Relaxed structures: P-3m1 MgI2(0001) on Fm-3m PbS(111)

2 cells of MgI2(0001) on 2 of PbS(111), with [11-20] along [10-1]; the film is strained by +1.1% and +1.1% in the plane and −0.4% along its normal. The learned potential PET-MAD placed the film on the substrate, for up to three pairs of terminations. DFT then relaxed up to 6 Å on each side of the interface, with the rest of the substrate held and the rest of the film rigid, and the same atoms of each slab alone.

The interface (12 I, 6 Mg, 14 Pb and 14 S atoms), relaxed in r2SCAN+rVV10:
46
Lattice="4.2033 0 0 0 7.2804 0 0 0 57.6" pbc="T T F"
Pb 2.106 6.238 7.13
S 0.001 5.035 8.442
S 2.097 1.086 8.649
Pb 4.2 0.047 10.282
Pb 2.106 3.638 10.288
S 0.001 2.513 11.956
S 2.101 5.988 12.051
Pb 2.102 1.213 13.734
Pb 0 4.854 13.734
S 0 0 15.45
S 2.102 3.64 15.45
Pb 0 2.427 17.166
Pb 2.102 6.067 17.166
S 2.102 1.213 18.882
S 0 4.854 18.882
Pb 0 0 20.598
Pb 2.102 3.64 20.598
S 0 2.427 22.314
S 2.102 6.067 22.314
Pb 2.102 1.213 24.03
Pb 0 4.854 24.03
S 2.101 3.705 25.71
S 0 7.219 25.787
Pb 2.102 6.065 27.438
Pb 4.203 2.355 27.482
S 2.101 1.282 29.111
S 0 4.742 29.271
Pb 2.102 3.488 30.532
I 0.002 2.275 33.582
I 2.104 5.958 33.56
Mg 2.104 1.068 35.249
Mg 0.002 4.734 35.204
I 2.104 3.513 36.864
I 0.003 7.142 36.892
I 0.004 2.281 40.412
I 2.105 5.921 40.412
Mg 2.106 1.07 42.063
Mg 0.004 4.71 42.063
I 2.106 3.497 43.713
I 0.004 7.137 43.713
I 4.201 2.275 47.232
I 2.099 5.915 47.232
Mg 2.099 1.063 48.877
Mg 4.201 4.703 48.877
I 2.101 3.491 50.514
I 4.203 7.131 50.514

The strained slab of P-3m1 MgI2(0001) alone (12 I and 6 Mg atoms), relaxed in r2SCAN+rVV10:
18
Lattice="4.2033 0 0 0 7.2804 0 0 0 30.24" pbc="T T F"
I 0.005 2.27 6.668
I 2.106 5.907 6.667
Mg 2.109 1.054 8.311
Mg 0.004 4.696 8.311
I 2.105 3.482 9.956
I 0.007 7.121 9.957
I 0.005 2.268 13.471
I 2.106 5.908 13.471
Mg 2.107 1.057 15.122
Mg 0.005 4.698 15.122
I 2.107 3.484 16.772
I 0.005 7.124 16.772
I 4.202 2.262 20.291
I 2.1 5.902 20.291
Mg 2.1 1.05 21.936
Mg 4.202 4.691 21.936
I 2.102 3.478 23.573
I 0 7.118 23.573
